Relaxed surfaces of PZn2N3 (Cmc21)

Miller indices refer to the conventional cell with roughly a = 9.4 Å, b = 5.5 Å, c = 4.9 Å. A slab's termination, or an adsorbate's site, needn't be the most stable one. Unless it was free, the lattice is the bulk crystal's, which may come from another functional.

A (100) slab (18 N, 6 P and 12 Zn atoms), relaxed in r2SCAN:
36
Lattice="4.9314 0 0 0 5.4476 0 0 0 26.3465" pbc="T T F"
N 4.459 1.652 7.117
N 1.994 3.795 7.117
Zn 2.558 1.947 7.19
Zn 0.093 3.5 7.19
N 1.646 0.65 8.481
P 4.863 0.878 8.46
P 2.398 4.57 8.46
N 4.112 4.798 8.481
N 4.472 1.64 9.847
N 2.006 3.808 9.847
Zn 2.479 1.865 10.063
Zn 0.013 3.583 10.063
Zn 0.013 0.863 11.625
Zn 2.479 4.584 11.625
N 2.005 1.069 11.827
N 4.471 4.378 11.827
P 2.416 1.857 13.173
N 4.125 2.073 13.173
N 1.659 3.375 13.173
P 4.882 3.591 13.173
N 2.005 1.069 14.52
N 4.471 4.378 14.52
Zn 0.013 0.863 14.721
Zn 2.479 4.584 14.721
Zn 2.479 1.865 16.283
Zn 0.013 3.583 16.283
N 4.472 1.64 16.499
N 2.006 3.808 16.499
N 1.646 0.65 17.865
P 4.863 0.878 17.886
P 2.398 4.57 17.886
N 4.112 4.798 17.865
N 4.459 1.652 19.23
Zn 2.558 1.947 19.157
Zn 0.093 3.5 19.157
N 1.994 3.795 19.23

A (010) slab (24 N, 8 P and 16 Zn atoms), relaxed in r2SCAN:
48
Lattice="4.9314 0 0 0 9.3288 0 0 0 23.5398" pbc="T T F"
N 4.153 0 7.094
N 4.49 3.318 7.362
N 4.49 6.01 7.362
Zn 2.597 3.098 7.452
Zn 2.597 6.23 7.452
P 2.688 0 7.565
N 1.959 1.348 7.983
Zn 0.013 1.552 8.042
Zn 0.013 7.777 8.042
N 1.959 7.981 7.983
P 4.86 4.664 8.119
N 1.663 4.664 8.395
N 4.105 4.664 9.711
P 2.412 4.664 9.943
Zn 2.452 1.554 10.007
Zn 2.452 7.775 10.007
N 4.442 1.35 10.088
N 4.442 7.979 10.088
N 1.969 3.324 10.719
N 1.969 6.005 10.719
P 4.839 0 10.869
Zn 4.903 3.13 10.867
Zn 4.903 6.198 10.867
N 1.622 0 11.126
N 4.088 0 12.414
P 2.374 0 12.671
Zn 2.437 3.13 12.673
Zn 2.437 6.198 12.673
N 4.434 3.324 12.82
N 4.434 6.005 12.82
N 1.976 1.35 13.452
Zn 4.918 1.554 13.533
Zn 4.918 7.775 13.533
N 1.976 7.979 13.452
P 4.878 4.664 13.597
N 1.64 4.664 13.829
N 4.128 4.664 15.145
P 2.395 4.664 15.421
Zn 2.479 1.552 15.498
Zn 2.479 7.777 15.498
N 4.425 1.348 15.556
N 4.425 7.981 15.556
P 0.222 0 15.975
Zn 0.132 3.098 16.087
Zn 0.132 6.23 16.087
N 2.025 3.318 16.178
N 2.025 6.01 16.178
N 1.688 0 16.446
